Crystal record: LaZr2Ge (Cmcm)

This crystal was modelled from LaZr2Sn (Cmcm; itself a constructed crystal) by replacing Sn by Ge.

The geometry is from r2SCAN (500 eV cutoff) under symmetry constraints. Values from the hybrid HSE06, PBEsol and the machine-learned potential MACE-MPA-0 follow a separate relaxation.

Computing times, on virtual CPUs of a shared Intel Xeon server
Method | k-points | One run
r2SCAN | 9×8×8 | 3 min on 2 CPUs
PBEsol | 9×8×8 | 4.8 min on 1 CPU
r2SCAN+SOC | 9×8×8 | 4 min on 4 CPUs
HSE06 | 7×7×7 | 2.1 min on 8 CPUs
MACE-MPA-0 | n/a | under 1 s on 1 CPU
One run is the wall time to compute the 8-atom cell from scratch, at fixed geometry with those k-points, plus any analysis of its bands, orbitals and charges, which differs between methods.

HSE06 tends to make a metal's bands too wide and its moments too large, so a GGA is often nearer to measurement. The density of states is a broadened average over interpolated bands, and can be 20% or more from the value at the Fermi level itself.

The crystal is orthorhombic (Cmcm). Its primitive cell in extended XYZ format, in Å:
8
Lattice="0 0 -4.3421 -4.3187 0 0 -2.1593 10.8135 0" pbc="T T T"
Zr -2.159 1.154 -3.257
Zr -4.319 9.66 -1.086
Zr -2.159 9.637 -3.257
Zr -4.319 1.177 -1.086
Ge -4.319 7.548 -3.257
Ge -2.159 3.266 -1.086
La -4.319 4.153 -3.257
La -2.159 6.661 -1.086

At 0 K, PBEsol finds almost no stiffness against one strain.

Formation energy (eV/atom): r2SCAN gives −0.547, HSE06 gives −0.554, PBEsol gives −0.509, MACE-MPA-0 gives −0.504
Volume per atom (Å³): r2SCAN gives 25.35, HSE06 gives 25.61, PBEsol gives 23.99, MACE-MPA-0 gives 24.98
Bulk modulus (GPa): r2SCAN gives 64, MACE-MPA-0 gives 60
Density of states at E_F (states/eV per atom): r2SCAN gives 1.07, HSE06 gives 0.79, PBEsol gives 1.23
Shear modulus (GPa): r2SCAN gives 23, MACE-MPA-0 gives 26
Debye temperature from elasticity (K): r2SCAN gives 215, MACE-MPA-0 gives 226

It has no band gap in r2SCAN, and the states at the Fermi level are mainly Zr d and La d. It has none in HSE06 either.